Relaxed structures from a DFT study of F on O's site in amorphous InGaZnO4 of low density (5.24 g/cm³)

They can include metastable forms and reference structures, such as a clean host or a free molecule. Learned potentials proposed many of the starting structures, and made any amorphous part.

A periodic cell (FGa24In24O95Zn24, charge +1), relaxed in r2SCAN:
168
Lattice="13.4749 0 0 0 13.4749 0 0 0 13.4749" pbc="T T T"
O 8.337 3.61 0.113
In 7.124 5.445 0.151
O 9.398 12.205 0.232
O 2.889 5.4 0.33
Zn 12.144 5.757 0.433
O 5.555 7.235 0.37
O 10.852 1.32 0.486
O 1.053 8.814 0.63
O 13.353 0.139 0.765
O 2.884 0.461 1.035
O 11.705 3.927 0.959
In 1.505 6.859 1.028
Zn 10.511 8.774 0.96
O 10.853 6.905 1.227
O 8.761 9.421 1.42
In 9.717 2.86 1.536
O 1.515 3.6 1.699
Ga 1.308 13.13 1.755
Zn 11.819 0.612 2.016
O 7.713 6.005 2.017
Zn 0.408 9.954 1.988
Zn 8.894 12.853 1.972
O 13.355 6.08 2.16
Zn 5.176 6.957 2.194
O 11.979 9.368 2.259
O 1.567 11.403 2.261
O 5.259 5.005 2.416
Zn 9.554 6.043 2.423
O 7.295 11.709 2.396
O 3.001 6.903 2.486
O 9.161 1.107 2.595
In 13.158 3.817 2.588
In 3.285 4.434 2.578
Ga 3.433 0.928 2.82
Ga 8.366 10.266 2.957
In 12.036 7.387 3.141
O 9.64 4.162 3.158
O 12.073 2.072 3.323
O 12.501 12.74 3.318
O 1.777 0.339 3.428
O 3.732 2.587 3.455
In 7.068 4.681 3.51
O 4.915 0.138 3.597
O 9.694 11.461 3.566
In 11.695 10.901 3.732
Ga 6.213 12.349 3.713
O 6.814 2.733 3.892
O 10.153 7.11 3.947
O 5.095 7.53 4.087
Zn 8.262 1.562 4.221
Ga 3.334 7.013 4.264
O 0.294 10.095 4.274
In 1.411 11.904 4.36
O 8.149 9.314 4.53
O 5.568 10.782 4.472
Zn 5.216 2.037 4.582
O 13.024 4.295 4.606
O 2.904 5.272 4.656
In 10.904 3.36 4.777
In 12.415 0.508 5.031
O 7.455 13.173 4.966
O 12.976 7.323 5.092
O 7.739 5.773 5.186
In 6.234 8.776 5.25
F 2.325 8.076 5.354
O 11.42 9.733 5.449
Zn 9.186 12.2 5.415
Ga 9.488 6.335 5.545
O 9.335 2.316 5.583
Ga 13.179 9.059 5.688
Ga 12.612 5.674 5.819
Ga 9.613 9.357 5.766
O 10.841 5.161 5.915
Ga 4.528 11.136 5.934
O 2.827 11.698 5.879
O 0.428 12.856 5.978
O 10.745 13.131 5.951
O 12.148 2.148 6.259
Zn 0.294 3.145 6.326
Ga 3.191 4.524 6.293
O 5.446 1.441 6.461
O 5.017 4.311 6.471
Ga 6.694 0.108 6.647
O 2.247 2.938 6.644
O 4.503 9.399 6.553
O 9.68 7.807 6.655
O 9.124 10.78 6.821
O 5.692 12.072 7.032
In 6.733 5.558 7.056
O 6.724 7.804 7.082
In 10.056 1.218 7.156
O 13.465 4.891 7.209
Zn 2.671 8.882 7.173
O 0.712 9.266 7.25
In 1.811 12.631 7.503
Ga 5.566 2.887 7.597
O 8.115 0.364 7.745
O 7.239 3.488 7.792
O 2.703 5.579 7.757
O 8.7 5.719 7.92
Zn 8.549 7.613 8.209
Zn 5.42 8.674 8.219
Ga 2.605 2.395 8.411
Zn 9.993 10.877 8.484
O 10.152 2.866 8.553
Ga 1.085 5.107 8.643
Ga 8.761 4.057 8.683
O 3.501 8.316 8.833
O 3.469 11.651 8.758
Ga 5.29 11.767 8.819
O 2.196 0.68 8.857
O 4.335 2.817 8.989
O 5.908 5.912 9.015
O 10.322 0.153 9.145
In 0.1 9.806 9.129
O 0.651 11.833 9.195
In 3.928 6.314 9.289
O 1.404 3.425 9.368
O 5.968 10.127 9.366
O 11.654 10.659 9.474
Zn 12.255 12.776 9.542
Ga 8.313 13.243 9.519
O 12.673 1.205 9.632
O 0.583 6.54 9.597
O 8.707 8.695 9.736
O 6.363 12.953 9.675
Ga 10.977 1.835 9.828
O 8.78 11.48 9.881
Ga 7.597 10.125 10.203
O 8.316 4.307 10.442
In 2.475 12.402 10.44
Zn 0.605 2.063 10.535
Zn 6.983 5.738 10.608
Zn 3.593 9.071 10.696
O 3.277 5.188 10.886
O 13.421 8.885 11.048
Zn 5.713 0.481 11.112
In 4.557 3.498 11.093
O 4.977 7.826 11.117
O 8.331 0.608 11.22
Ga 0.726 7.02 11.287
O 2.506 10.48 11.36
O 6.107 2.237 11.533
O 10.459 2.244 11.536
Zn 9.093 8.13 11.574
In 11.769 10.387 11.616
O 11.767 12.617 11.638
O 4.001 13.307 11.636
In 8.151 2.712 11.706
O 1.332 0.163 11.794
O 2.272 7.819 11.951
O 7.425 9.813 12.022
O 5.754 4.99 12.101
O 7.843 6.814 12.075
O 0.1 2.921 12.161
O 3.051 2.615 12.302
In 10.033 0.167 12.38
Zn 6.382 8.267 12.434
Ga 1.304 9.56 12.421
In 4.106 6.431 12.46
O 10.341 9.266 12.51
Ga 13.365 12.804 12.612
Ga 2.924 0.845 12.707
O 0.242 5.998 12.77
O 0.006 10.956 12.768
Zn 11.874 2.682 12.898
In 1.585 3.967 13.042
Zn 8.566 10.572 13.327

A periodic cell (FGa24In24O95Zn24, charge +1), relaxed in HSE06:
168
Lattice="13.4749 0 0 0 13.4749 0 0 0 13.4749" pbc="T T T"
O 8.38 3.608 0.076
In 7.17 5.443 0.131
O 9.345 12.236 0.211
O 2.867 5.439 0.363
Zn 12.129 5.768 0.419
O 5.577 7.214 0.373
O 10.892 1.303 0.501
O 1.002 8.806 0.595
O 13.408 0.066 0.771
O 11.752 3.92 0.9
O 2.914 0.414 1.028
In 1.474 6.874 1.039
Zn 10.519 8.761 0.954
O 10.824 6.887 1.228
O 8.778 9.432 1.421
In 9.736 2.851 1.506
O 1.478 3.62 1.717
Ga 1.364 13.05 1.75
Zn 8.818 12.89 1.936
Zn 11.924 0.607 2.008
O 7.717 5.833 2.03
Zn 0.463 9.883 2.047
Zn 4.988 7.05 2.145
O 13.333 6.089 2.16
O 11.99 9.342 2.276
O 1.612 11.346 2.298
Zn 9.554 5.963 2.449
O 7.287 11.692 2.412
O 9.01 1.163 2.52
O 5.084 5.106 2.492
O 2.936 7.191 2.485
In 13.097 3.825 2.575
In 3.212 4.342 2.64
Ga 3.456 0.869 2.81
Ga 8.381 10.266 2.958
O 9.918 4.126 3.106
In 11.998 7.369 3.136
O 12.137 2.029 3.335
O 12.518 12.705 3.347
O 1.811 0.28 3.416
O 3.734 2.527 3.446
O 4.953 0.13 3.583
In 6.826 4.801 3.584
O 9.704 11.453 3.567
In 11.696 10.879 3.717
Ga 6.23 12.331 3.743
O 6.774 2.841 3.942
O 10.127 7.093 3.94
O 5.085 7.524 4.103
Zn 8.235 1.663 4.186
Ga 3.309 7.037 4.242
O 0.304 10.079 4.287
In 1.409 11.885 4.382
O 8.134 9.318 4.527
O 5.564 10.783 4.506
Zn 5.226 1.991 4.577
O 13.039 4.3 4.593
O 2.878 5.29 4.629
In 10.952 3.335 4.795
In 12.421 0.483 5.047
O 7.453 13.188 4.976
O 12.946 7.319 5.079
O 7.721 5.779 5.201
In 6.218 8.779 5.248
F 2.308 8.017 5.411
O 11.417 9.727 5.432
Zn 9.198 12.213 5.394
Ga 9.485 6.325 5.537
O 9.364 2.299 5.556
Ga 13.167 9.044 5.687
Ga 12.601 5.671 5.805
Ga 9.607 9.358 5.752
O 10.838 5.154 5.907
O 2.835 11.727 5.891
Ga 4.521 11.136 5.965
O 0.443 12.855 5.987
O 10.746 13.144 5.968
O 12.178 2.14 6.244
Zn 0.315 3.159 6.292
Ga 3.188 4.564 6.286
O 5.457 1.456 6.471
O 5.011 4.362 6.474
O 2.271 2.969 6.63
O 9.679 7.806 6.632
O 4.486 9.401 6.567
Ga 6.695 0.114 6.654
O 9.143 10.786 6.799
O 5.684 12.089 7.048
In 10.029 1.217 7.149
In 6.74 5.587 7.08
O 6.722 7.82 7.069
O 13.472 4.9 7.183
Zn 2.661 8.842 7.201
O 0.688 9.244 7.258
In 1.826 12.651 7.509
Ga 5.561 2.919 7.582
O 8.102 0.383 7.763
O 7.229 3.523 7.786
O 2.699 5.6 7.76
O 8.705 5.726 7.931
Zn 8.571 7.627 8.195
Zn 5.419 8.675 8.223
Ga 2.624 2.411 8.393
O 10.134 2.853 8.547
Zn 10.001 10.932 8.463
Ga 1.072 5.117 8.624
Ga 8.76 4.061 8.675
O 2.213 0.701 8.832
O 3.513 8.282 8.849
O 3.484 11.676 8.777
Ga 5.302 11.771 8.835
O 4.343 2.85 8.985
O 5.912 5.954 9.022
O 10.323 0.149 9.127
In 0.081 9.83 9.11
O 0.67 11.835 9.188
O 1.418 3.441 9.338
In 3.932 6.287 9.3
O 5.982 10.13 9.362
O 11.659 10.684 9.47
Zn 12.269 12.79 9.548
Ga 8.312 13.246 9.529
O 12.665 1.218 9.634
O 0.539 6.503 9.611
O 8.702 8.685 9.74
O 6.374 12.945 9.702
Ga 10.963 1.824 9.817
O 8.774 11.48 9.861
Ga 7.608 10.121 10.199
O 8.309 4.287 10.432
Zn 0.586 2.12 10.498
In 2.487 12.384 10.454
Zn 6.983 5.725 10.617
Zn 3.576 9.038 10.712
O 3.313 5.17 10.904
O 13.419 8.892 11.006
Zn 5.72 0.46 11.144
In 4.568 3.479 11.119
O 4.968 7.806 11.15
O 8.366 0.621 11.219
Ga 0.71 7.022 11.282
O 2.523 10.477 11.379
O 6.117 2.226 11.531
O 10.481 2.231 11.531
Zn 9.106 8.132 11.567
In 11.773 10.384 11.597
O 11.767 12.621 11.646
O 3.997 13.311 11.641
In 8.155 2.704 11.698
O 1.35 0.139 11.797
O 2.257 7.817 11.928
O 7.437 9.803 12.014
O 5.768 4.973 12.124
O 7.857 6.809 12.082
O 0.151 2.912 12.168
In 10.052 0.178 12.394
O 3.081 2.623 12.364
Zn 6.384 8.261 12.431
Ga 1.295 9.555 12.401
In 4.117 6.41 12.477
O 10.363 9.268 12.501
Ga 13.377 12.79 12.597
Ga 2.92 0.843 12.71
O 0.003 10.95 12.711
O 0.237 6.007 12.767
Zn 11.898 2.681 12.866
In 1.598 3.978 13.068
Zn 8.559 10.575 13.333

A periodic cell (FGa24In24O95Zn24, charge -1), relaxed in r2SCAN:
168
Lattice="13.4749 0 0 0 13.4749 0 0 0 13.4749" pbc="T T T"
O 8.262 3.598 0.178
O 9.383 12.206 0.23
In 6.918 5.416 0.31
O 2.832 5.524 0.363
Zn 12.155 5.738 0.417
O 5.436 7.317 0.391
O 10.858 1.292 0.51
O 1.136 8.798 0.462
O 13.381 0.09 0.751
O 11.668 3.908 0.948
O 2.915 0.438 1.003
Zn 10.541 8.824 0.972
O 10.931 6.962 1.205
In 1.496 6.933 1.274
O 8.772 9.439 1.427
In 9.719 2.88 1.539
O 1.565 3.588 1.714
Ga 1.353 13.089 1.729
Zn 0.452 9.893 1.887
Zn 11.871 0.611 2.008
O 7.801 6.078 2.026
Zn 8.906 12.879 1.967
O 13.305 5.928 2.132
O 5.374 4.991 2.181
Zn 5.058 7.009 2.234
O 11.975 9.453 2.231
O 1.542 11.375 2.291
Zn 9.649 6.073 2.383
O 7.312 11.734 2.379
O 9.061 1.154 2.564
In 13.188 3.794 2.589
In 3.336 4.517 2.62
O 3.057 6.789 2.671
Ga 3.455 0.978 2.776
F 0.785 8.21 2.987
Ga 8.378 10.292 2.961
In 12.182 7.436 3.139
O 9.659 4.19 3.165
O 12.073 2.083 3.317
O 12.492 12.781 3.34
O 1.809 0.359 3.376
O 3.776 2.629 3.419
O 4.965 0.212 3.536
In 7.1 4.78 3.502
O 9.704 11.495 3.568
Ga 6.222 12.383 3.687
In 11.719 10.914 3.752
O 10.258 7.117 3.921
O 6.811 2.861 4.008
O 5.129 7.417 4.125
Zn 8.224 1.623 4.21
O 5.578 10.816 4.409
In 1.42 11.969 4.379
O 8.145 9.327 4.527
O 0.204 10.3 4.51
Zn 5.215 2.074 4.595
O 13.03 4.281 4.628
Ga 3.214 7.114 4.553
O 2.951 5.214 4.687
In 10.915 3.386 4.775
O 7.466 13.211 4.949
In 12.404 0.524 5.052
O 7.787 5.801 5.21
O 12.945 7.323 5.183
In 6.238 8.717 5.223
Zn 9.196 12.229 5.404
Ga 9.543 6.374 5.493
O 11.362 9.717 5.453
O 9.371 2.286 5.557
Ga 13.13 9.071 5.75
Ga 9.577 9.375 5.789
O 2.919 11.851 5.82
O 10.839 5.164 5.947
Ga 12.621 5.659 5.856
Ga 4.561 11.14 5.895
O 0.512 13.021 5.99
O 10.767 13.11 6.006
O 12.135 2.161 6.276
Zn 0.317 3.12 6.319
Ga 3.203 4.498 6.32
O 5.45 1.449 6.472
O 5.035 4.31 6.534
O 4.579 9.412 6.476
Ga 6.711 0.124 6.635
O 2.268 2.895 6.669
O 9.64 7.811 6.659
Zn 2.745 8.317 6.737
O 9.098 10.817 6.825
O 5.742 12.068 7.006
In 6.772 5.539 7.082
O 6.72 7.764 7.117
In 10.064 1.235 7.166
O 0.008 4.842 7.22
O 0.767 9.109 7.233
In 1.89 12.653 7.484
Ga 5.588 2.884 7.635
O 8.128 0.368 7.746
O 7.286 3.432 7.795
O 2.702 5.504 7.818
O 8.704 5.704 8.006
Zn 8.537 7.602 8.232
Zn 5.388 8.717 8.155
Ga 2.62 2.386 8.441
Zn 10.031 10.986 8.448
O 10.155 2.855 8.591
Ga 8.755 4.042 8.745
Ga 1.073 5.065 8.68
O 3.5 8.232 8.65
O 3.517 11.699 8.738
Ga 5.33 11.774 8.789
O 2.211 0.675 8.89
O 4.355 2.778 9.026
O 5.933 5.745 9.075
In 0.17 9.794 9.052
O 0.688 11.834 9.143
O 10.323 0.134 9.15
In 3.986 6.297 9.283
O 5.985 10.13 9.342
O 1.407 3.386 9.404
O 11.696 10.691 9.413
Zn 12.306 12.763 9.524
Ga 8.314 13.242 9.526
O 0.41 6.432 9.614
O 12.677 1.194 9.663
O 6.371 12.976 9.668
O 8.682 8.635 9.795
Ga 10.976 1.808 9.854
O 8.775 11.467 9.866
Ga 7.608 10.094 10.204
In 2.494 12.425 10.412
O 8.318 4.283 10.504
Zn 3.567 9.041 10.497
Zn 0.612 2.047 10.586
Zn 6.985 5.726 10.698
O 3.248 5.199 10.878
O 4.971 7.827 11.049
O 13.404 8.88 10.969
Zn 5.695 0.514 11.082
In 4.537 3.53 11.113
O 8.333 0.612 11.228
O 2.535 10.474 11.239
Ga 0.692 6.979 11.265
O 10.464 2.225 11.562
O 6.084 2.254 11.565
In 11.782 10.353 11.55
O 11.762 12.603 11.628
O 3.99 13.346 11.628
O 2.28 7.824 11.71
Zn 9.056 8.094 11.65
O 1.326 0.178 11.774
In 8.128 2.706 11.776
O 7.393 9.818 12.028
O 0.119 2.908 12.214
O 5.681 5.02 12.152
O 7.785 6.803 12.17
O 3.032 2.663 12.332
Ga 1.335 9.534 12.28
In 10.041 0.156 12.387
In 4.016 6.507 12.437
Zn 6.341 8.258 12.433
O 10.332 9.285 12.495
Ga 13.369 12.784 12.584
Ga 2.907 0.888 12.691
O 0.044 10.945 12.666
O 0.24 5.989 12.76
Zn 11.881 2.666 12.913
In 1.565 4.049 13.081
Zn 8.559 10.566 13.323

A periodic cell (FGa24In24O95Zn24, charge -1), relaxed in HSE06:
168
Lattice="13.4749 0 0 0 13.4749 0 0 0 13.4749" pbc="T T T"
O 8.303 3.603 0.146
O 9.332 12.242 0.204
In 6.986 5.437 0.265
O 2.803 5.558 0.327
Zn 12.128 5.75 0.405
O 5.454 7.296 0.385
O 10.884 1.284 0.517
O 1.162 8.784 0.45
O 13.414 0.033 0.765
O 11.693 3.905 0.914
O 2.925 0.422 1.011
Zn 10.526 8.815 0.967
O 10.89 6.952 1.2
In 1.469 6.921 1.269
O 8.768 9.46 1.423
In 9.738 2.879 1.52
O 1.544 3.643 1.732
Ga 1.387 13.043 1.74
Zn 0.464 9.87 1.875
Zn 8.847 12.914 1.936
Zn 11.935 0.62 2.011
O 7.795 5.965 2.034
O 13.272 5.948 2.127
O 5.277 5.008 2.243
Zn 4.98 7.01 2.206
O 11.972 9.446 2.226
O 1.554 11.341 2.32
Zn 9.648 6.017 2.406
O 7.302 11.737 2.388
O 8.982 1.194 2.515
In 13.151 3.816 2.578
In 3.283 4.503 2.686
O 3.007 6.778 2.682
Ga 3.46 0.961 2.783
F 0.764 8.21 2.989
Ga 8.379 10.306 2.958
O 9.834 4.158 3.135
In 12.152 7.439 3.134
O 12.127 2.07 3.321
O 1.834 0.312 3.383
O 3.752 2.61 3.43
O 12.484 12.768 3.366
O 4.984 0.223 3.524
In 6.928 4.849 3.547
O 9.708 11.489 3.569
In 11.719 10.903 3.737
Ga 6.227 12.39 3.703
O 10.239 7.113 3.912
O 6.794 2.918 4.04
O 5.119 7.432 4.108
Zn 8.221 1.689 4.187
O 5.566 10.836 4.421
In 1.419 11.949 4.402
O 8.122 9.334 4.515
O 0.188 10.306 4.534
Zn 5.217 2.062 4.585
O 13.047 4.29 4.617
Ga 3.203 7.12 4.554
O 2.951 5.22 4.717
In 10.956 3.366 4.781
O 7.466 13.225 4.955
In 12.41 0.5 5.072
O 7.779 5.786 5.213
O 12.919 7.322 5.17
In 6.218 8.728 5.209
O 11.344 9.704 5.42
Zn 9.207 12.234 5.394
O 9.403 2.273 5.536
Ga 9.542 6.361 5.478
Ga 13.107 9.062 5.748
Ga 12.617 5.658 5.844
Ga 9.564 9.368 5.765
O 2.91 11.838 5.845
O 10.841 5.158 5.93
Ga 4.561 11.151 5.912
O 0.527 13.02 6.001
O 10.766 13.121 6.028
O 12.161 2.155 6.259
Zn 0.336 3.133 6.292
Ga 3.206 4.517 6.35
O 5.465 1.47 6.478
O 4.593 9.424 6.478
Ga 6.714 0.137 6.636
O 5.036 4.348 6.569
O 9.637 7.805 6.631
O 2.288 2.909 6.684
Zn 2.749 8.315 6.75
O 9.113 10.809 6.806
O 5.729 12.098 7.017
In 6.787 5.556 7.095
O 6.728 7.772 7.084
In 10.046 1.238 7.161
O 0.015 4.848 7.202
O 0.715 9.094 7.247
In 1.896 12.663 7.496
Ga 5.59 2.903 7.638
O 8.119 0.385 7.759
O 7.282 3.46 7.806
O 2.689 5.515 7.841
O 8.713 5.71 8.019
Zn 5.406 8.714 8.147
Zn 8.552 7.613 8.209
Ga 2.636 2.388 8.45
Zn 10.027 11.001 8.437
O 10.152 2.849 8.583
Ga 8.764 4.046 8.742
Ga 1.054 5.06 8.675
O 3.527 8.212 8.651
O 3.529 11.715 8.756
Ga 5.34 11.783 8.798
O 2.231 0.676 8.887
O 4.367 2.793 9.037
In 0.142 9.814 9.04
O 10.324 0.139 9.141
O 5.952 5.816 9.068
O 0.698 11.831 9.141
In 3.995 6.28 9.282
O 5.999 10.137 9.327
O 1.415 3.388 9.398
O 11.694 10.704 9.419
Zn 12.312 12.77 9.534
Ga 8.316 13.25 9.532
O 0.346 6.374 9.64
O 12.673 1.198 9.671
O 6.38 12.97 9.693
Ga 10.972 1.803 9.844
O 8.687 8.646 9.778
O 8.769 11.474 9.847
Ga 7.614 10.101 10.193
In 2.503 12.413 10.424
O 8.319 4.263 10.498
Zn 3.554 9.024 10.492
Zn 0.599 2.074 10.576
Zn 6.994 5.714 10.692
O 3.302 5.184 10.878
O 13.398 8.886 10.94
Zn 5.699 0.488 11.119
In 4.551 3.51 11.147
O 4.96 7.828 11.076
O 8.366 0.626 11.227
O 2.543 10.469 11.249
Ga 0.669 6.97 11.26
In 11.792 10.346 11.544
O 6.093 2.238 11.575
O 10.486 2.216 11.556
Zn 9.067 8.109 11.624
O 11.769 12.594 11.646
O 3.987 13.337 11.645
O 2.261 7.811 11.673
O 1.339 0.147 11.787
In 8.129 2.697 11.771
O 7.404 9.816 12.013
O 0.158 2.893 12.232
O 5.708 5.008 12.164
O 7.803 6.81 12.161
Ga 1.337 9.516 12.264
In 10.064 0.168 12.394
O 3.049 2.658 12.367
In 4.03 6.496 12.434
Zn 6.34 8.263 12.428
O 10.346 9.292 12.484
Ga 13.383 12.757 12.591
Ga 2.902 0.879 12.701
O 0.04 10.919 12.656
O 0.216 5.996 12.754
Zn 11.896 2.671 12.894
In 1.575 4.046 13.101
Zn 8.546 10.58 13.324
